Relaxed point defects in ZnGeCs2Se4 (C2)

Each is one defect in a periodic cell, named by the atoms that it adds and removes. Nearby atoms may have rearranged, and its site needn't be the most stable one. Unless it was free, the lattice is the bulk crystal's, which may come from another functional.

Se in place of one Cs atom (Cs11Ge6Se25Zn6, charge +1), loosely relaxed in r2SCAN:
48
Lattice="0 -12.6416 0 1.1053 -6.3208 -11.4099 11.5799 -6.3208 -0.0251" pbc="T T T"
Cs 4.862 -20.733 -11.404
Se 2.733 -11.597 -10.678
Se 10.971 -23.802 -10.477
Se 11.961 -19.135 -10.38
Se 7.115 -17.526 -10.446
Se 9.551 -20.208 -9.409
Se 5.354 -13.964 -9.42
Se 1.564 -7.588 -9.327
Cs 3.526 -17.08 -8.779
Cs 7.549 -10.831 -8.803
Ge 3.545 -12.675 -8.677
Ge 11.415 -12.467 -8.575
Ge 7.778 -18.758 -8.535
Cs 11.48 -16.718 -7.954
Se 1.676 -13.898 -7.915
Se 9.533 -13.682 -7.779
Se 6.09 -7.593 -7.813
Se 4.141 -11.263 -6.903
Se 12.056 -11.236 -6.655
Se 8.282 -17.517 -6.609
Zn 2.36 -12.625 -5.793
Cs 2.613 -7.989 -5.806
Zn 6.452 -18.936 -5.709
Cs 6.37 -14.35 -5.719
Zn 10.252 -12.6 -5.66
Cs 10.154 -20.711 -5.63
Se 4.563 -4.976 -4.841
Se 0.651 -11.297 -4.65
Se 8.545 -11.236 -4.421
Se 3.017 -14 -3.841
Se 10.815 -14.101 -3.746
Se 6.933 -7.555 -3.623
Cs 5.105 -10.892 -2.961
Cs 1.302 -4.614 -2.999
Ge 5.057 -6.289 -2.927
Ge 9.136 -12.821 -2.796
Ge 1.32 -12.667 -2.841
Cs 9.085 -17.177 -2.635
Se 3.302 -7.739 -2.272
Se 7.245 -14.013 -2.032
Se 11.158 -7.712 -2.021
Se 1.948 -11.372 -0.986
Se 5.402 -5.012 -0.955
Se 9.787 -11.497 -0.792
Zn 3.653 -6.609 -0.167
Zn 7.633 -12.698 -0.045
Zn 0.051 -12.624 -0.001
Cs 7.837 -8.012 -0.022

Se in place of one Cs atom (Cs11Ge6Se25Zn6, charge -1), loosely relaxed in r2SCAN:
48
Lattice="0 -12.6416 0 1.1053 -6.3208 -11.4099 11.5799 -6.3208 -0.0251" pbc="T T T"
Zn 5.141 -12.512 -11.368
Se 6.917 -17.52 -10.583
Se 10.778 -11.467 -10.523
Se 3.424 -11.028 -10.372
Se 11.889 -22.085 -10.23
Se 9.204 -20.189 -9.439
Se 1.624 -7.753 -9.398
Se 5.641 -13.782 -9.294
Cs 3.595 -16.948 -8.9
Cs 11.468 -17.315 -8.849
Ge 7.473 -18.79 -8.647
Ge 11.452 -12.761 -8.544
Ge 3.859 -12.427 -8.524
Cs 7.566 -10.707 -8.501
Se 2.042 -13.764 -7.861
Se 9.653 -14.063 -7.79
Se 5.656 -7.443 -7.844
Se 8.144 -17.531 -6.754
Se 12.042 -11.336 -6.786
Se 4.402 -11.218 -6.553
Cs 10.224 -20.658 -5.849
Zn 6.309 -18.868 -5.776
Zn 10.17 -12.637 -5.795
Cs 6.335 -14.426 -5.708
Zn 2.531 -12.634 -5.732
Cs 2.54 -8.012 -5.693
Se 8.336 -11.228 -4.882
Se 0.651 -11.318 -4.803
Se 4.479 -4.919 -4.716
Se 6.935 -7.544 -3.759
Se 2.971 -14.031 -3.72
Se 10.792 -13.74 -3.701
Ge 1.201 -12.675 -2.933
Ge 8.964 -12.449 -2.945
Cs 5.056 -10.814 -2.919
Ge 5.215 -6.193 -2.866
Cs 9.408 -16.827 -2.521
Cs 1.285 -4.632 -2.548
Se 7.203 -13.825 -2.173
Se 11.009 -7.735 -2.192
Se 3.51 -7.553 -1.949
Se 9.454 -11.111 -1.069
Se 1.692 -11.373 -1.037
Se 5.899 -4.89 -1.003
Cs 4.04 -14.3 -0.123
Zn 7.709 -12.57 -0.082
Cs 7.549 -8.085 -0.099
Zn 0.022 -0.244 -0.078

Se in place of one Cs atom (Cs11Ge6Se25Zn6, charge -3), relaxed in r2SCAN:
48
Lattice="0 -12.6416 0 1.1053 -6.3208 -11.4099 11.5799 -6.3208 -0.0251" pbc="T T T"
Zn 5.024 -12.627 -11.394
Cs 9.27 -14.607 -11.201
Cs 12.592 -20.482 -10.829
Se 6.933 -17.666 -10.566
Se 10.715 -11.126 -10.466
Se 3.277 -11.315 -10.27
Se 9.057 -20.494 -9.567
Se 1.428 -7.552 -9.494
Se 5.676 -13.954 -9.403
Ge 7.487 -18.982 -8.663
Cs 3.821 -17.296 -8.64
Ge 11.37 -12.456 -8.619
Cs 7.448 -10.884 -8.619
Ge 3.902 -12.662 -8.423
Se 11.898 -17.41 -7.941
Se 5.704 -7.684 -7.833
Se 9.573 -13.704 -7.728
Se 2.5 -14.289 -7.466
Se 8.043 -17.698 -6.765
Se 12.151 -11.239 -6.728
Se 4.511 -11.356 -6.537
Cs 10.485 -20.527 -6.242
Cs 2.24 -8.37 -6.152
Zn 6.234 -6.394 -5.766
Cs 6.157 -14.532 -5.701
Zn 10.256 -12.5 -5.724
Zn 2.525 -12.649 -5.586
Se 12.103 -17.605 -5.529
Se 4.359 -5.053 -4.832
Se 8.528 -11.059 -4.678
Se 10.78 -13.882 -3.725
Se 6.807 -7.588 -3.663
Se 3.028 -13.752 -3.467
Cs 9.09 -17.209 -3.055
Ge 9.021 -12.538 -2.905
Ge 1.15 -12.18 -2.861
Ge 5.017 -6.243 -2.891
Cs 1.167 -4.375 -2.912
Cs 5.007 -10.76 -2.796
Se 7.176 -13.877 -2.253
Se 3.24 -7.531 -2.046
Se 11.028 -7.495 -2.014
Se 5.698 -4.9 -1.066
Se 9.597 -11.421 -0.908
Se 1.862 -11.045 -0.666
Zn 11.551 -18.736 -0.074
Zn 7.655 -12.722 -0.113
Cs 3.587 -14.345 -0.008

Se in place of one Cs atom (Cs11Ge6Se25Zn6, charge -2, atomic moments summing to 0.6 μB), relaxed in r2SCAN:
48
Lattice="0 -12.6416 0 1.1053 -6.3208 -11.4099 11.5799 -6.3208 -0.0251" pbc="T T T"
Zn 5.041 -12.486 -11.405
Se 3.297 -10.967 -10.662
Se 6.878 -17.483 -10.591
Se 10.861 -11.314 -10.393
Se 12.042 -22.033 -9.712
Se 9.138 -20.207 -9.492
Se 1.654 -7.735 -9.46
Se 5.686 -13.775 -9.413
Cs 11.592 -17.446 -8.927
Cs 3.676 -16.922 -8.751
Ge 7.439 -18.795 -8.683
Ge 3.85 -12.327 -8.564
Ge 11.514 -12.771 -8.512
Cs 7.462 -10.747 -8.476
Se 9.735 -14.13 -7.773
Se 5.632 -7.429 -7.841
Se 2.095 -13.862 -7.726
Se 8.16 -17.545 -6.806
Se 12.144 -11.464 -6.667
Se 4.474 -11.152 -6.338
Cs 10.471 -20.785 -6.033
Zn 6.354 -18.881 -5.774
Cs 6.231 -14.365 -5.825
Zn 10.28 -12.805 -5.729
Zn 2.575 -12.546 -5.722
Cs 2.598 -8.147 -5.627
Se 8.46 -11.305 -4.912
Se 0.591 -11.296 -4.823
Se 4.525 -4.901 -4.744
Se 2.89 -13.982 -3.685
Se 6.97 -7.514 -3.75
Se 10.755 -13.902 -3.592
Ge 1.151 -12.591 -2.924
Ge 8.948 -12.523 -2.938
Cs 5.115 -10.754 -2.859
Ge 5.211 -6.184 -2.88
Cs 9.123 -17.009 -2.747
Cs 1.207 -4.603 -2.72
Se 7.115 -13.841 -2.217
Se 10.936 -7.607 -2.159
Se 3.48 -7.529 -2.038
Se 1.659 -11.235 -1.063
Se 9.366 -11.127 -1.085
Se 5.888 -4.893 -1.026
Cs 3.942 -14.299 -0.142
Zn 7.611 -12.586 -0.119
Zn 0.021 -0.095 -0.059
Cs 7.615 -8.032 -0.047

Se in place of one Cs atom (Cs11Ge6Se25Zn6, charge -4, atomic moments summing to 0.6 μB), relaxed in r2SCAN:
48
Lattice="0 -12.6416 0 1.1053 -6.3208 -11.4099 11.5799 -6.3208 -0.0251" pbc="T T T"
Cs 4.84 -20.631 -11.358
Zn 5.021 -12.644 -11.378
Cs 9.178 -14.616 -11.256
Cs 12.572 -20.516 -10.84
Se 6.916 -17.534 -10.785
Se 10.688 -11.197 -10.496
Se 3.288 -11.318 -10.242
Se 9.052 -20.533 -9.708
Se 1.441 -7.585 -9.497
Se 5.686 -13.952 -9.395
Ge 7.535 -18.846 -8.65
Cs 3.896 -17.313 -8.665
Ge 11.364 -12.496 -8.641
Cs 7.447 -10.844 -8.599
Ge 3.907 -12.674 -8.404
Se 12 -17.364 -7.899
Se 5.701 -7.685 -7.771
Se 9.563 -13.724 -7.736
Se 2.486 -14.304 -7.464
Se 12.14 -11.241 -6.772
Se 8.048 -17.577 -6.468
Se 4.534 -11.402 -6.507
Cs 10.447 -20.431 -6.357
Cs 2.338 -8.338 -6.137
Zn 6.242 -6.376 -5.762
Cs 6.155 -14.597 -5.688
Zn 10.259 -12.504 -5.737
Zn 2.561 -12.696 -5.551
Se 0.595 -11.282 -5.454
Se 4.276 -5.091 -4.808
Se 8.574 -11.025 -4.685
Se 10.788 -13.885 -3.744
Se 6.745 -7.627 -3.629
Se 3.018 -13.816 -3.429
Cs 9.072 -17.19 -3.007
Ge 9.039 -12.525 -2.915
Ge 1.14 -12.226 -2.851
Ge 4.974 -6.265 -2.885
Cs 1.135 -4.374 -2.918
Cs 4.951 -10.764 -2.837
Se 7.178 -13.839 -2.314
Se 3.192 -7.539 -2.018
Se 10.99 -7.526 -2.043
Se 5.675 -4.912 -1.066
Se 9.642 -11.419 -0.928
Se 1.818 -11.073 -0.662
Zn 11.527 -18.798 -0.085
Zn 7.615 -12.657 -0.129

Se in place of one Zn atom (Cs12Ge6Se25Zn5, charge +2), relaxed in r2SCAN:
48
Lattice="0 -12.6416 0 1.1053 -6.3208 -11.4099 11.5799 -6.3208 -0.0251" pbc="T T T"
Cs 8.578 -14.493 -11.372
Zn 5.006 -12.615 -11.371
Se 6.894 -17.662 -10.514
Se 3.178 -11.212 -10.436
Se 10.941 -11.219 -10.378
Se 9.253 -20.323 -9.473
Se 5.474 -13.91 -9.314
Se 1.71 -7.57 -9.248
Cs 11.371 -17.222 -8.677
Ge 7.514 -18.938 -8.62
Ge 3.704 -12.545 -8.554
Cs 7.422 -10.839 -8.46
Ge 11.484 -12.566 -8.413
Cs 3.876 -17.07 -8.344
Se 1.907 -13.907 -7.816
Se 9.721 -13.917 -7.773
Se 5.751 -7.615 -7.764
Se 8.139 -17.607 -6.767
Se 4.251 -11.269 -6.631
Se 12.138 -11.278 -6.615
Cs 10.141 -20.735 -5.913
Zn 2.426 -12.66 -5.775
Cs 6.352 -14.359 -5.721
Zn 10.253 -12.656 -5.667
Zn 6.343 -6.338 -5.721
Cs 2.58 -8.09 -5.539
Se 0.548 -11.267 -4.832
Se 8.442 -11.253 -4.796
Se 4.56 -4.954 -4.664
Se 2.923 -13.945 -3.677
Se 6.929 -7.626 -3.685
Se 10.765 -13.922 -3.638
Cs 8.796 -17.061 -3.1
Ge 1.207 -12.537 -3.024
Cs 5.247 -10.844 -2.982
Ge 8.99 -12.539 -2.88
Ge 5.182 -6.291 -2.815
Cs 1.305 -4.586 -2.768
Se 10.951 -7.506 -2.169
Se 7.206 -13.89 -2.134
Se 3.431 -7.663 -1.976
Se 1.779 -11.182 -1.088
Se 9.522 -11.218 -0.992
Se 5.802 -5.022 -0.914
Cs 4.122 -14.488 -0.074
Zn 7.686 -12.616 -0.066
Se 0.024 -12.623 0.001
Cs 0.012 -7.904 -0.01

Se in place of one Zn atom (Cs12Ge6Se25Zn5, charge +1, atomic moments summing to 0.6 μB), relaxed in r2SCAN:
48
Lattice="0 -12.6416 0 1.1053 -6.3208 -11.4099 11.5799 -6.3208 -0.0251" pbc="T T T"
Cs 8.763 -14.433 -11.393
Zn 5.027 -12.633 -11.381
Se 6.887 -17.634 -10.514
Se 3.208 -11.225 -10.428
Se 11.254 -23.487 -9.996
Se 9.299 -20.252 -9.461
Se 5.499 -13.95 -9.34
Se 1.716 -7.623 -9.221
Ge 7.526 -18.913 -8.619
Cs 11.416 -17.174 -8.638
Ge 3.755 -12.563 -8.552
Cs 7.542 -10.844 -8.594
Cs 3.757 -17.145 -8.467
Ge 11.661 -12.566 -8.307
Se 1.964 -13.911 -7.785
Se 9.729 -13.796 -7.815
Se 5.796 -7.63 -7.763
Se 8.16 -17.603 -6.756
Se 4.379 -11.293 -6.656
Se 0.648 -5.05 -6.367
Cs 10.145 -20.775 -5.958
Zn 2.536 -12.633 -5.754
Cs 6.384 -14.415 -5.723
Zn 10.21 -12.649 -5.655
Zn 6.345 -6.328 -5.727
Cs 2.607 -8.129 -5.564
Se 0.619 -11.288 -4.878
Se 8.376 -11.276 -4.78
Se 4.562 -4.945 -4.679
Se 6.916 -7.629 -3.685
Se 10.71 -13.956 -3.628
Se 3.071 -13.833 -3.622
Ge 1.085 -12.73 -3.107
Cs 8.905 -17.149 -3.025
Ge 8.939 -12.567 -2.875
Cs 5.172 -10.857 -2.917
Ge 5.178 -6.283 -2.828
Cs 1.347 -4.589 -2.77
Se 10.997 -7.866 -2.487
Se 7.167 -13.93 -2.112
Se 3.407 -7.643 -1.995
Se 1.343 -11.279 -1.068
Se 9.495 -11.229 -1.001
Se 5.781 -4.987 -0.934
Se 11.037 -18.706 -0.223
Zn 7.66 -12.625 -0.071
Cs 3.835 -14.398 -0.032
Cs 0.02 -7.779 -0.013

Se in place of one Ge atom (Cs12Ge5Se25Zn6, charge +2), relaxed in r2SCAN:
48
Lattice="0 -12.6416 0 1.1053 -6.3208 -11.4099 11.5799 -6.3208 -0.0251" pbc="T T T"
Zn 8.852 -18.899 -11.414
Se 7.049 -17.463 -10.483
Se 2.98 -10.895 -10.486
Se 11.451 -11.929 -10.383
Se 2.261 -8.758 -9.658
Se 9.215 -20.264 -9.381
Se 5.309 -13.6 -9.347
Cs 3.761 -16.983 -8.663
Ge 7.503 -18.812 -8.596
Cs 11.149 -17.239 -8.582
Ge 3.555 -12.261 -8.507
Se 11.656 -12.936 -8.314
Cs 7.57 -10.743 -8.344
Se 5.679 -7.465 -7.853
Se 1.819 -13.679 -7.823
Se 9.616 -13.974 -7.691
Se 8.046 -17.487 -6.701
Se 11.858 -11.207 -6.735
Se 4.207 -11.049 -6.638
Zn 6.209 -18.885 -5.78
Cs 10.083 -20.547 -5.731
Zn 2.377 -12.495 -5.698
Cs 6.15 -14.244 -5.6
Zn 10.098 -12.625 -5.614
Cs 2.499 -7.99 -5.578
Se 4.432 -4.834 -4.769
Se 8.358 -11.197 -4.677
Se 0.622 -11.155 -4.603
Se 2.94 -13.936 -3.786
Se 6.662 -7.632 -3.774
Se 10.749 -13.893 -3.651
Cs 8.889 -17.106 -3.118
Cs 1.176 -4.446 -2.989
Ge 1.214 -12.622 -2.851
Ge 5.067 -6.132 -2.912
Ge 9.005 -12.517 -2.809
Cs 4.968 -10.819 -2.762
Se 10.993 -7.698 -2.202
Se 7.246 -13.878 -2.054
Se 3.235 -7.342 -1.966
Se 5.895 -4.913 -1.025
Se 9.664 -11.292 -0.906
Se 1.903 -11.639 -0.818
Cs 7.818 -8.115 -0.237
Cs 11.56 -14.462 -0.063
Cs 4.279 -14.394 -0.117
Zn 4.146 -6.211 -0.048
Zn 0.407 -0.863 -0.01

Se in place of one Ge atom (Cs12Ge5Se25Zn6, charge +3, atomic moments summing to 0.6 μB), loosely relaxed in r2SCAN:
48
Lattice="0 -12.6416 0 1.1053 -6.3208 -11.4099 11.5799 -6.3208 -0.0251" pbc="T T T"
Zn 5.207 -12.549 -11.383
Se 12.574 -24.303 -10.856
Se 6.946 -17.426 -10.523
Se 2.943 -11.096 -10.476
Se 2.387 -8.906 -9.669
Se 9.168 -20.174 -9.437
Se 5.327 -13.648 -9.271
Ge 7.453 -18.741 -8.621
Cs 11.19 -17.271 -8.479
Cs 3.825 -16.932 -8.471
Se 11.53 -13.054 -8.443
Ge 3.543 -12.367 -8.432
Cs 7.449 -10.663 -8.343
Se 5.671 -7.422 -7.812
Se 9.527 -14.039 -7.705
Se 1.827 -13.772 -7.689
Se 11.919 -11.367 -6.898
Se 8.011 -17.415 -6.733
Se 4.11 -11.027 -6.618
Cs 9.98 -20.535 -5.815
Zn 6.221 -18.838 -5.747
Zn 10.054 -12.593 -5.704
Cs 6.143 -14.238 -5.597
Zn 2.351 -12.479 -5.611
Cs 2.439 -7.984 -5.545
Se 8.372 -11.126 -4.771
Se 4.454 -4.82 -4.687
Se 0.47 -11.235 -4.579
Se 10.721 -13.82 -3.719
Se 6.763 -7.549 -3.741
Se 2.983 -13.803 -3.61
Cs 8.824 -17.033 -3.037
Cs 1.271 -4.508 -3.013
Ge 1.061 -12.701 -2.855
Ge 8.993 -12.421 -2.87
Cs 5.09 -10.707 -2.849
Ge 5.095 -6.146 -2.849
Se 10.932 -7.875 -2.23
Se 7.235 -13.77 -2.102
Se 3.294 -7.41 -1.921
Se 9.62 -11.18 -0.966
Se 5.873 -4.929 -0.938
Se 1.849 -11.668 -0.792
Cs 7.71 -8.07 -0.153
Cs 4.372 -14.413 -0.074
Cs 11.404 -14.326 -0.034
Zn 7.701 -12.458 -0.043
Zn 0.295 -1.362 -0.035

Se in place of one Ge atom (Cs12Ge5Se25Zn6, charge +1, atomic moments summing to 0.6 μB), relaxed in r2SCAN:
48
Lattice="0 -12.6416 0 1.1053 -6.3208 -11.4099 11.5799 -6.3208 -0.0251" pbc="T T T"
Cs 1.178 -14.361 -11.379
Zn 5.029 -12.566 -11.392
Se 7.005 -17.558 -10.493
Se 10.804 -11.367 -10.522
Se 3.18 -11.199 -10.425
Se 1.611 -7.813 -9.452
Se 9.28 -20.283 -9.386
Se 5.532 -13.875 -9.344
Ge 7.549 -18.857 -8.597
Cs 11.399 -17.34 -8.588
Cs 3.773 -17.114 -8.628
Se 11.472 -12.652 -8.576
Ge 3.759 -12.522 -8.548
Cs 7.548 -10.817 -8.519
Se 2.01 -13.924 -7.767
Se 5.767 -7.543 -7.795
Se 9.701 -14.04 -7.707
Se 8.139 -17.539 -6.717
Se 4.343 -11.256 -6.641
Se 12.11 -11.322 -6.593
Cs 10.165 -20.675 -5.784
Zn 6.273 -18.887 -5.739
Cs 6.207 -14.364 -5.681
Zn 2.475 -12.607 -5.717
Zn 10.227 -12.678 -5.642
Cs 2.593 -8.086 -5.626
Se 8.411 -11.274 -4.774
Se 0.644 -11.226 -4.765
Se 4.455 -4.894 -4.736
Se 2.958 -13.915 -3.666
Se 6.804 -7.584 -3.727
Se 10.771 -13.92 -3.616
Cs 8.91 -17.14 -3.001
Ge 1.199 -12.547 -2.886
Cs 5.077 -10.806 -2.856
Ge 5.087 -6.202 -2.86
Ge 8.985 -12.549 -2.847
Cs 1.257 -4.493 -2.762
Se 10.972 -7.575 -2.158
Se 7.211 -13.899 -2.083
Se 3.344 -7.55 -2.003
Se 9.579 -11.265 -0.956
Se 5.769 -4.934 -0.975
Se 1.796 -11.308 -0.94
Cs 4.008 -14.368 -0.071
Cs 7.603 -8.099 -0.104
Zn 11.585 -6.419 -0.094
Zn 7.734 -12.63 -0.019

Cs in place of one Se atom (Cs13Ge6Se23Zn6, charge +1), relaxed in r2SCAN:
48
Lattice="0 -12.6416 0 1.1053 -6.3208 -11.4099 11.5799 -6.3208 -0.0251" pbc="T T T"
Cs 12.604 -20.787 -11.428
Cs 4.899 -20.688 -11.379
Zn 4.971 -12.774 -11.39
Se 6.989 -17.629 -10.618
Se 10.862 -11.313 -10.518
Se 3.207 -11.389 -10.27
Se 1.653 -7.707 -9.512
Se 9.364 -20.174 -9.388
Se 5.61 -14.053 -9.37
Cs 3.797 -17.273 -8.935
Ge 7.535 -18.85 -8.668
Cs 7.635 -10.903 -8.719
Cs 11.465 -17.157 -8.586
Ge 3.862 -12.747 -8.49
Ge 11.69 -12.422 -8.449
Se 9.763 -13.96 -7.903
Se 5.83 -7.639 -7.857
Se 2.025 -14.077 -7.784
Se 7.913 -17.441 -6.8
Se 4.43 -11.491 -6.574
Cs 2.586 -8.332 -5.928
Zn 6.157 -18.901 -5.827
Zn 9.851 -13.068 -5.779
Cs 9.644 -20.314 -5.654
Zn 2.473 -12.743 -5.72
Cs 6.17 -14.525 -5.627
Cs 0.892 -3.898 -5.618
Se 0.603 -11.386 -4.86
Se 8.563 -11.199 -4.891
Se 4.195 -5.075 -4.864
Se 6.693 -7.541 -3.757
Se 2.947 -14.043 -3.659
Se 11.02 -13.658 -3.742
Ge 1.163 -12.649 -2.93
Ge 9.167 -12.397 -2.914
Cs 5.096 -10.884 -2.89
Ge 4.895 -6.271 -2.918
Cs 9.012 -17.105 -2.706
Se 7.426 -13.827 -2.208
Se 10.958 -7.659 -2.204
Cs 1.418 -4.436 -2.07
Se 3.246 -7.699 -2.037
Se 1.763 -11.317 -1.094
Se 5.499 -4.915 -1.084
Se 9.621 -11.169 -0.959
Zn 7.793 -12.613 -0.078
Cs 7.768 -8.004 -0.052
Zn 11.516 -6.382 -0.072

Cs in place of one Se atom (Cs13Ge6Se23Zn6, charge +3), relaxed in r2SCAN:
48
Lattice="0 -12.6416 0 1.1053 -6.3208 -11.4099 11.5799 -6.3208 -0.0251" pbc="T T T"
Zn 1.181 -18.876 -11.351
Zn 5.082 -12.582 -11.341
Se 7.133 -17.568 -10.652
Se 10.79 -11.283 -10.264
Se 3.333 -11.172 -10.236
Se 9.355 -20.209 -9.365
Se 5.702 -13.845 -9.298
Se 1.704 -7.56 -9.171
Cs 4.048 -17.011 -8.993
Ge 11.207 -13.043 -8.914
Ge 7.554 -18.817 -8.691
Cs 11.534 -17.305 -8.573
Ge 3.891 -12.6 -8.46
Cs 7.405 -10.687 -8.528
Se 5.708 -7.471 -7.963
Se 9.557 -14.211 -7.838
Se 2.044 -13.969 -7.833
Se 7.945 -17.424 -6.807
Se 4.376 -11.446 -6.465
Cs 0.993 -4.11 -5.999
Zn 6.113 -18.84 -5.885
Zn 9.842 -13.156 -5.722
Zn 2.396 -12.707 -5.699
Cs 9.722 -20.323 -5.564
Cs 6.027 -14.519 -5.555
Cs 2.771 -8.379 -5.517
Se 8.63 -11.259 -4.936
Se 0.565 -11.339 -4.752
Se 4.197 -5.02 -4.818
Se 6.63 -7.589 -3.893
Se 11.037 -13.778 -3.772
Se 2.776 -14.083 -3.671
Cs 8.934 -17.091 -2.958
Ge 9.214 -12.446 -2.917
Cs 5.153 -10.931 -2.885
Ge 4.958 -6.24 -2.913
Ge 1.123 -12.609 -2.838
Se 7.469 -13.846 -2.192
Cs 1.422 -4.415 -2.151
Se 3.351 -7.636 -1.902
Se 10.916 -7.523 -1.911
Se 5.686 -4.891 -1.119
Se 1.851 -11.291 -0.991
Se 9.698 -11.189 -1.001
Cs 7.514 -8.081 -0.322
Cs 4.152 -14.333 -0.175
Zn 7.897 -12.63 -0.067
Cs 0.101 -8.01 -0.041

Cs in place of one Se atom (Cs13Ge6Se23Zn6, charge -1), relaxed in r2SCAN:
48
Lattice="0 -12.6416 0 1.1053 -6.3208 -11.4099 11.5799 -6.3208 -0.0251" pbc="T T T"
Zn 8.936 -18.972 -11.425
Zn 5.049 -12.693 -11.388
Se 3.134 -18.086 -11.065
Se 3.066 -11.386 -10.686
Se 10.553 -11.118 -10.596
Se 7.086 -17.571 -10.54
Se 9.287 -20.271 -9.35
Se 5.507 -13.751 -9.232
Cs 2.688 -8.365 -9.127
Ge 11.413 -12.718 -8.871
Ge 7.516 -18.88 -8.63
Ge 3.625 -12.452 -8.621
Cs 11.073 -17.185 -8.526
Cs 7.661 -10.824 -8.491
Cs 3.959 -16.811 -8.047
Se 9.449 -13.886 -7.859
Se 1.853 -13.792 -7.883
Se 5.8 -7.662 -7.851
Se 12.079 -11.414 -6.846
Se 4.112 -11.013 -6.813
Se 7.932 -17.573 -6.698
Zn 10.222 -12.681 -5.884
Zn 2.261 -12.45 -5.773
Cs 10.347 -20.707 -5.682
Cs 6.298 -14.194 -5.66
Zn 6.247 -6.451 -5.737
Cs 2.241 -8.138 -5.252
Se 11.902 -17.521 -5.138
Se 8.468 -11.208 -4.751
Se 4.42 -5.131 -4.665
Se 2.971 -13.794 -3.872
Se 10.722 -13.951 -3.752
Se 6.837 -7.777 -3.74
Cs 8.922 -17.183 -3.018
Cs 1.151 -4.323 -3.01
Ge 9.065 -12.533 -2.898
Ge 1.334 -12.107 -2.805
Cs 5.044 -10.927 -2.791
Ge 5.118 -6.432 -2.834
Se 7.293 -13.889 -2.11
Se 11.086 -7.386 -2.051
Se 3.397 -7.782 -1.923
Se 5.805 -5.121 -0.997
Se 9.723 -11.366 -0.948
Cs 4.251 -14.445 -0.515
Cs 7.93 -8.075 -0.152
Zn 11.375 -18.596 -0.112
Cs 0.214 -8.388 -0.002

Cs in place of one Se atom (Cs13Ge6Se23Zn6, charge +2, atomic moments summing to 0.6 μB), relaxed in r2SCAN:
48
Lattice="0 -12.6416 0 1.1053 -6.3208 -11.4099 11.5799 -6.3208 -0.0251" pbc="T T T"
Zn 5.018 -12.701 -11.366
Se 7.055 -17.605 -10.637
Se 10.825 -11.313 -10.474
Se 3.264 -11.291 -10.26
Se 9.352 -20.196 -9.375
Se 1.685 -7.669 -9.395
Se 5.636 -13.974 -9.334
Cs 3.911 -17.178 -8.975
Ge 7.542 -18.836 -8.675
Cs 11.485 -17.229 -8.577
Ge 11.457 -12.68 -8.649
Cs 7.505 -10.822 -8.648
Ge 3.861 -12.687 -8.482
Se 9.639 -14.055 -7.877
Se 5.782 -7.576 -7.903
Se 2.019 -14.038 -7.817
Se 7.922 -17.442 -6.795
Se 4.401 -11.491 -6.523
Zn 6.135 -18.891 -5.845
Zn 9.822 -13.101 -5.752
Cs 0.941 -4.017 -5.796
Zn 2.429 -12.746 -5.719
Cs 2.691 -8.379 -5.71
Cs 9.675 -20.318 -5.627
Cs 6.083 -14.538 -5.588
Se 8.564 -11.22 -4.907
Se 0.575 -11.379 -4.823
Se 4.191 -5.063 -4.841
Se 11.036 -13.674 -3.765
Se 6.664 -7.569 -3.805
Se 2.855 -14.087 -3.678
Cs 8.975 -17.109 -2.854
Ge 1.136 -12.647 -2.903
Ge 9.187 -12.399 -2.913
Cs 5.125 -10.906 -2.878
Ge 4.916 -6.266 -2.909
Se 7.458 -13.838 -2.203
Se 10.923 -7.615 -2.091
Cs 1.422 -4.433 -2.105
Se 3.281 -7.679 -1.975
Se 1.791 -11.328 -1.059
Se 5.579 -4.91 -1.096
Se 9.648 -11.162 -0.971
Cs 3.968 -14.353 -0.076
Zn 7.844 -12.625 -0.073
Cs 7.641 -8.033 -0.148
Zn 11.57 -6.351 -0.05
Cs 11.543 -14.421 -0.041

Zn in place of one Se atom (Cs12Ge6Se23Zn7, charge +2), relaxed in r2SCAN:
48
Lattice="0 -12.6416 0 1.1053 -6.3208 -11.4099 11.5799 -6.3208 -0.0251" pbc="T T T"
Zn 1.164 -18.9 -11.36
Cs 1.153 -14.36 -11.369
Zn 4.982 -12.641 -11.404
Se 7.069 -17.563 -10.593
Se 10.798 -11.292 -10.377
Se 3.164 -11.3 -10.336
Se 9.366 -20.205 -9.402
Se 5.56 -13.928 -9.359
Se 1.7 -7.583 -9.251
Ge 7.586 -18.826 -8.662
Cs 3.908 -17.12 -8.742
Ge 11.368 -12.767 -8.711
Cs 7.428 -10.784 -8.597
Cs 11.521 -17.261 -8.539
Ge 3.762 -12.664 -8.501
Se 5.802 -7.529 -7.882
Se 9.641 -14.082 -7.838
Se 1.989 -14.053 -7.68
Se 8.048 -17.452 -6.779
Se 4.334 -11.397 -6.591
Zn 11.821 -11.248 -6.621
Zn 6.22 -18.864 -5.828
Zn 9.918 -13.118 -5.695
Zn 2.435 -12.691 -5.653
Cs 9.995 -20.408 -5.631
Cs 6.036 -14.495 -5.622
Cs 2.716 -8.281 -5.635
Se 8.671 -11.226 -4.9
Se 4.267 -5.024 -4.847
Se 0.637 -11.262 -4.708
Se 6.758 -7.554 -3.811
Se 10.953 -13.851 -3.695
Se 2.956 -13.917 -3.572
Cs 8.927 -17.098 -2.959
Ge 9.179 -12.444 -2.879
Cs 5.122 -10.852 -2.875
Ge 4.99 -6.245 -2.93
Ge 1.217 -12.524 -2.792
Cs 1.379 -4.412 -2.516
Se 7.39 -13.809 -2.2
Se 3.327 -7.646 -2.015
Se 11.007 -7.514 -1.98
Se 5.623 -4.91 -1.08
Se 9.685 -11.181 -0.974
Se 1.843 -11.221 -0.909
Cs 7.6 -8.053 -0.209
Cs 4.022 -14.35 -0.069
Zn 7.836 -12.59 -0.069
